Relaxed crystal structures

Ga3MoO6 (R-3), relaxed in r2SCAN:
{"group": "R-3", "cell": {"a": 4.965, "c": 28.343}, "sites": [["Mo", "6c", 0, 0, 0.3287], ["Ga", "6c", 0, 0, 0.0779], ["Ga", "6c", 0, 0, 0.1776], ["Ga", "6c", 0, 0, 0.4308], ["O", "18f", 0.6952, -0.0008, 0.127], ["O", "18f", 0.6874, 0.9913, 0.6195]]}
